Relaxed surfaces of CsW2O6 (Fd-3m)

Miller indices refer to the conventional cell with roughly a = 10.3 Å. A slab's termination, or an adsorbate's site, needn't be the most stable one. Unless it was free, the lattice is the bulk crystal's, which may come from another functional.

A (311) slab (8 Cs, 48 O and 16 W atoms, net moment 1.6 μB), relaxed in PBEsol with the first 25 atoms held:
72
Lattice="7.3019 0 0 -3.6509 12.1087 0 0 0 28.8341" pbc="T T F"
Cs 1.825 1.651 12.285
O -0.477 8.137 12.489
O 4.128 8.137 12.489
O 1.825 9.645 12.453
O -0.477 3.734 13.267
O 4.128 3.734 13.267
W -1.825 7.155 13.453
O -3.174 10.576 13.639
O -0.477 10.576 13.639
O -0.477 6.173 14.417
O 4.128 6.173 14.417
O 1.825 4.666 14.453
Cs 5.476 0.55 14.621
O -1.825 8.544 14.788
W 0 4.403 15.01
W 3.651 4.403 15.01
W -1.825 10.458 15.01
O 1.825 0.263 15.231
Cs 1.825 8.256 15.399
O 0.477 2.633 15.602
O 3.174 2.633 15.602
O 5.476 4.141 15.567
O -0.477 10.339 16.381
O 4.128 10.339 16.381
W 1.825 1.651 16.567
O 0.15 4.19 7.355
O 1.83 8.464 7.633
O 5.018 3.544 8.36
O 1.831 11.167 8.644
Cs -2.023 11.559 8.628
W -0.338 3.339 8.765
O 6.725 1.459 8.894
W 1.808 9.403 9.073
O 3.809 1.288 9.347
O 1.629 3.068 9.264
W 3.469 3.103 9.277
Cs -1.875 6.919 9.409
O 0.311 8.994 10.04
W 5.494 0.521 10.139
O 3.286 8.979 10.066
O -0.617 4.305 10.36
O 3.809 4.211 10.705
O 0.563 11.539 11.119
O 3.144 11.561 11.073
O 5.516 2.061 11.311
O -1.825 10.228 11.333
W 5.476 3.855 11.897
Cs 1.752 6.15 11.908
W -0.018 9.94 11.909
W 3.656 9.929 11.916
O 5.489 5.81 12.139
O 0.5 5.057 16.659
O 3.15 5.055 16.661
O 3.169 0.649 17.477
O 0.482 0.65 17.479
O 1.826 11.02 17.662
O 1.823 2.995 17.882
Cs -1.826 6.653 17.977
O 1.826 6.871 18.18
W 1.825 4.83 18.327
W -0.008 11.129 18.283
W 3.664 11.128 18.283
O -1.825 10.666 18.661
O 0.323 9.197 18.975
O 3.33 9.195 18.974
W 1.826 8.271 19.336
O 0.43 4.825 19.382
O 3.22 4.822 19.382
Cs 5.483 2.415 19.847
O 0.39 11.869 19.795
O 3.263 11.865 19.796
O 1.827 7.737 20.96

A (111) slab (8 Cs, 48 O and 16 W atoms, net moment 1 μB), relaxed in PBEsol with the first 24 atoms held:
72
Lattice="7.3019 0 0 0 12.6472 0 0 0 28.3039" pbc="T T F"
W 0 2.108 12.306
W 3.651 2.108 12.306
W 5.476 5.27 12.306
W 0 8.431 12.306
W 3.651 8.431 12.306
W 1.825 11.593 12.306
O 5.476 1.605 12.661
O 4.128 3.94 12.661
O 6.825 3.94 12.661
O 1.825 7.929 12.661
O 0.477 10.264 12.661
O 3.174 10.264 12.661
O 0.477 1.832 14.152
O 3.174 1.832 14.152
O 5.476 5.821 14.152
O 4.128 8.156 14.152
O 6.825 8.156 14.152
O 1.825 12.144 14.152
Cs 1.825 5.27 14.542
Cs 5.476 11.593 14.542
W 1.825 1.054 15.287
W 5.476 7.378 15.287
Cs 5.476 3.162 16.032
Cs 1.825 9.485 16.032
O 1.826 9.522 7.899
O 6.106 2.747 7.995
O 3.83 4.167 8.642
Cs 1.565 1.579 8.818
Cs 5.295 7.201 8.944
W 5.193 3.295 9.392
W 1.777 9.561 9.623
O 1.695 11.284 10.249
O 4.149 2.066 10.312
O 0.315 8.643 10.265
O 3.261 8.719 10.305
O 5.762 4.795 10.357
O 6.778 2.418 10.533
Cs 1.714 5.249 10.545
Cs 5.465 11.758 10.58
O 1.854 2.592 11.795
O 4.138 6.576 11.883
O 5.471 8.964 11.942
O 3.184 0.243 11.99
O 0.453 0.273 11.968
O 6.817 6.627 11.955
O 0.348 0.042 16.338
O 3.88 6.38 16.259
O 3.163 0.037 16.402
O 6.637 6.456 16.39
O 5.252 8.773 16.474
O 1.789 2.343 16.557
W 3.571 6.148 18.005
O 1.704 6.488 18.038
O 0.342 4.215 18.057
O 6.657 10.665 18.14
W 7.289 12.443 18.084
O 5.388 0.269 18.162
O 3.015 4.291 18.165
O 3.993 10.68 18.215
W 3.521 12.491 18.154
O 5.26 5.521 18.487
W 7.17 6.095 18.55
O 3.955 7.831 18.634
O 6.622 7.895 18.617
O 0.361 1.522 18.675
W 1.655 3.016 18.667
W 5.348 9.289 18.652
O 1.689 11.921 18.711
O 3.04 1.521 18.756
O 0.101 5.893 20.219
O 1.637 3.324 20.335
O 5.31 9.581 20.325

A (210) slab (10 Cs, 60 O and 20 W atoms, net moment 0.6 μB), relaxed in PBEsol with the first 36 atoms held:
90
Lattice="10.3264 0 0 -5.1632 11.5452 0 0 0 27.6234" pbc="T T F"
O 1.291 8.108 11.654
W 5.163 0 11.929
O 6.454 4.343 11.902
W -2.582 5.773 11.929
O -1.291 7.203 11.955
O 3.872 3.437 12.204
Cs -3.872 9.813 12.506
O -0.616 9.813 12.506
O 3.197 9.813 12.506
O -1.291 4.645 12.808
O 3.872 0.879 13.057
W 2.582 2.309 13.083
O 1.291 3.739 13.11
W 0 8.082 13.083
O 1.291 11.519 13.359
O 0.616 6.35 13.661
Cs 3.872 6.35 13.661
O 7.129 6.35 13.661
O 1.291 1.181 13.963
W 0 4.618 14.238
O 1.291 8.961 14.211
W 2.582 10.391 14.238
O 9.036 0.275 14.265
O -1.291 8.055 14.513
O -0.616 2.886 14.815
O 3.197 2.886 14.815
Cs 6.454 2.886 14.815
O 3.872 9.263 15.117
W 0 1.155 15.393
O -1.291 5.497 15.366
W -2.582 6.927 15.393
O 6.454 8.357 15.419
O 1.291 4.592 15.668
O -4.547 10.968 15.97
Cs -1.291 10.968 15.97
O 1.966 10.968 15.97
O -1.602 4.188 7.5
O 3.933 6.801 8.088
O 6.604 6.018 8.264
Cs 1.477 5.223 8.591
O -3.315 11.346 8.712
W 7.649 4.633 8.773
O 1.323 2.331 8.854
O 6.032 8.584 8.884
W 5.554 10.284 9.01
O 1.893 8.72 9.108
O 6.642 3.244 9.348
W 5.066 6.85 9.385
Cs -1.049 8.861 9.351
O 3.898 2.517 9.599
W 2.489 1.384 9.753
O 3.971 10.551 9.822
O 4.684 5.1 10.078
O -1.634 5.203 10.159
O 3.833 0.044 10.548
O 3.985 7.881 10.594
W 2.56 9.153 10.66
W 5.18 3.468 10.831
O 6.579 6.757 10.885
O 1.279 10.684 10.87
O 1.755 1.577 11.406
O 5.775 1.732 11.429
Cs 8.836 1.681 11.508
O 1.281 2.002 16.496
O 6.613 5.909 16.464
W 5.152 9.214 16.491
O 9.052 1.121 16.731
W 2.498 3.557 16.67
O 3.962 4.786 16.778
O 4.712 7.543 17.198
O -1.647 7.561 17.159
O 6.466 1.452 17.555
O 3.686 2.086 17.569
O 3.914 10.075 17.717
W 2.605 11.4 17.893
Cs -1.333 3.857 17.971
W 5.066 5.822 17.969
O -3.745 9.424 18.042
O 1.784 3.969 18.217
Cs 1.601 7.615 18.188
W 5.214 2.312 18.515
O 5.795 4.025 18.582
W -2.703 8.03 18.57
O 1.302 10.446 18.572
O 6.649 6.591 19.076
Cs 1.021 0.664 19.186
O 3.936 6.02 19.249
O 8.425 0.753 19.265
O -1.669 8.514 19.854
O 4.978 1.674 20.091

A (110) slab (6 Cs, 36 O and 12 W atoms, net moment 2.6 μB), relaxed in PBEsol with the first 24 atoms held:
54
Lattice="7.3019 0 0 0 10.3264 0 0 0 27.3328" pbc="T T F"
O 4.128 3.872 11.841
O 6.825 3.872 11.841
O 0.477 6.454 11.841
O 3.174 6.454 11.841
W 5.476 2.582 12.318
W 1.825 7.745 12.318
O 4.128 1.291 12.796
O 6.825 1.291 12.796
O 0.477 9.036 12.796
O 3.174 9.036 12.796
W 0 0 14.144
W 3.651 0 14.144
O 1.825 0.616 14.144
O 5.476 3.197 14.144
Cs 1.825 3.872 14.144
Cs 5.476 6.454 14.144
O 1.825 7.129 14.144
O 5.476 9.711 14.144
O 4.128 1.291 15.492
O 6.825 1.291 15.492
O 0.477 9.036 15.492
O 3.174 9.036 15.492
W 5.476 2.582 15.969
W 1.825 7.745 15.969
O 5.477 1.769 7.554
O 1.826 8.558 7.554
W 5.477 2.768 8.944
W 1.826 7.558 8.944
O 3.98 3.791 9.031
O 6.97 3.796 9.029
O 0.329 6.535 9.031
O 3.319 6.53 9.029
O 5.484 1.688 10.431
O 1.823 4.632 10.439
O 5.474 5.694 10.439
O 1.834 8.638 10.431
W 3.649 5.16 10.533
W 7.3 5.166 10.533
Cs 1.82 1.496 10.707
Cs 5.471 8.83 10.707
O 6.573 4.06 16.32
O 2.922 6.267 16.32
O 3.774 3.516 16.495
O 0.123 6.811 16.495
O 1.468 4.63 17.529
O 5.119 5.696 17.529
Cs 1.713 1.207 17.597
O 5.653 1.93 17.614
W 3.414 4.904 17.625
W 7.065 5.423 17.625
O 2.002 8.397 17.614
Cs 5.364 9.12 17.597
O 3.44 4.51 19.299
O 7.091 5.816 19.299

A (111) slab (8 Cs, 48 O and 16 W atoms, net moment 1.3 μB), relaxed in PBEsol with the first 18 atoms held:
72
Lattice="7.3019 0 0 0 12.6472 0 0 0 28.3039" pbc="T T F"
O 0.477 1.832 13.017
O 3.174 1.832 13.017
O 5.476 5.821 13.017
O 4.128 8.156 13.017
O 6.825 8.156 13.017
O 1.825 12.144 13.017
Cs 1.825 5.27 13.407
Cs 5.476 11.593 13.407
W 1.825 1.054 14.152
W 5.476 7.378 14.152
Cs 5.476 3.162 14.897
Cs 1.825 9.485 14.897
O 0.477 0.276 15.287
O 3.174 0.276 15.287
O 1.825 2.611 15.287
O 4.128 6.599 15.287
O 6.825 6.599 15.287
O 5.476 8.934 15.287
W 5.476 3.158 8.687
Cs 1.825 6.12 8.808
Cs 5.476 11.12 8.914
O 3.974 2.303 9.115
O 6.978 2.303 9.115
O 5.476 4.889 9.129
O 0.286 8.615 9.342
O 3.365 8.615 9.342
O 1.825 11.192 9.296
O 0.442 0.317 10.807
O 3.209 0.317 10.807
O 1.825 2.648 10.889
O 4.106 6.566 10.857
O 6.847 6.566 10.857
O 5.476 8.951 10.944
W 1.825 11.64 10.966
W 0.04 8.536 11.072
W 3.611 8.536 11.072
W 0.013 2.131 11.203
W 3.638 2.131 11.203
W 5.476 5.385 11.201
O 4.154 3.944 11.421
O 6.799 3.944 11.421
O 5.476 1.641 11.492
O 1.825 7.907 11.514
O 0.496 10.298 11.506
O 3.155 10.298 11.506
O 5.476 0.524 16.79
O 1.825 6.791 16.812
O 4.147 10.78 16.798
O 6.806 10.78 16.798
O 0.503 4.487 16.883
O 3.148 4.487 16.883
W 1.825 3.047 17.103
W 3.664 6.301 17.101
W 7.289 6.301 17.101
W 3.691 12.542 17.232
W 7.262 12.542 17.232
W 5.476 9.438 17.338
O 0.455 1.866 17.446
O 3.196 1.866 17.446
O 5.476 5.784 17.415
O 1.825 12.128 17.36
O 4.092 8.115 17.497
O 6.86 8.115 17.497
O 5.476 9.887 19.008
O 3.937 12.464 18.961
O 7.016 12.464 18.961
O 1.825 3.542 19.174
O 0.324 6.129 19.189
O 3.327 6.129 19.189
Cs 1.825 9.958 19.39
Cs 5.476 2.312 19.495
W 1.825 5.273 19.617
